Relaxed point defects in Hf2ZrN2 (R-3m)

Each is one defect in a periodic cell, named by the atoms that it adds and removes. Nearby atoms may have rearranged, and its site needn't be the most stable one. Unless it was free, the lattice is the bulk crystal's, which may come from another functional.

One interstitial Ga atom (GaHf26N26Zr13), relaxed in r2SCAN with the lattice free:
66
Lattice="-4.8651 -4.6815 7.8704 -6.4869 1.8726 -7.8704 1.6217 -6.5541 -7.8704" pbc="T T T"
Hf -4.841 -4.724 -10.537
Hf -6.364 -1.827 -10.369
N -3.251 -5.646 -9.252
N -6.461 -5.65 -9.212
N -4.854 -2.86 -9.206
Zr -8.109 -6.607 -7.857
Zr -4.885 -6.592 -7.913
Zr -1.625 -6.578 -7.932
Zr -3.234 -3.771 -7.932
Zr -4.84 -0.956 -7.857
Zr -6.491 -3.777 -7.838
N -1.619 -4.71 -6.674
N -9.714 -7.501 -6.558
N -3.232 -7.541 -6.558
N -4.872 -4.688 -6.563
N -3.264 -1.898 -6.558
N -6.489 -7.532 -6.544
N -8.112 -4.718 -6.517
N -6.474 -1.902 -6.517
N -4.849 0.91 -6.544
Hf -3.361 -5.721 -5.4
Hf 0.127 -5.713 -5.4
Hf -1.623 -2.696 -5.4
Hf -8.092 -8.462 -5.235
Hf -4.875 -8.465 -5.235
Hf -1.62 -8.48 -5.232
Hf -6.497 -5.654 -5.217
Hf -9.706 -5.635 -5.232
Hf -8.106 -2.838 -5.198
Hf -4.884 -2.824 -5.232
Hf -6.472 -0.036 -5.217
Hf -3.243 -0.013 -5.235
Ga -1.619 -4.71 -3.95
Hf -6.484 -9.392 -2.701
Hf -3.241 -9.406 -2.682
Hf -8.094 -6.575 -2.682
Hf -4.885 -6.594 -2.667
Hf -9.715 -3.764 -2.664
Hf -6.499 -3.767 -2.664
Hf -8.104 -0.981 -2.664
Hf -4.875 -0.958 -2.682
Hf -1.618 -0.94 -2.667
Hf -1.615 -6.724 -2.499
Hf -3.365 -3.707 -2.499
N -4.858 -10.337 -1.382
N -6.479 -7.511 -1.382
N -8.101 -4.697 -1.355
N -9.719 -1.912 -1.355
N -6.498 -1.904 -1.355
N -3.265 -7.516 -1.336
N -4.877 -4.729 -1.341
N -3.226 -1.882 -1.336
N -0.006 -1.88 -1.341
N -1.619 -4.71 -1.225
Zr -4.863 -8.463 -0.061
Zr -6.481 -5.622 -0.042
Zr -3.24 -5.639 0.032
Zr -11.33 -2.852 -0.042
Zr -8.106 -2.838 -0.014
Zr -4.882 -2.823 0.014
Zr -1.613 -2.842 0.032
N -4.839 -6.586 1.307
N -6.493 -3.763 1.327
N -1.634 -0.984 1.307
N -3.245 -3.765 1.353
Hf -4.863 -4.696 2.654
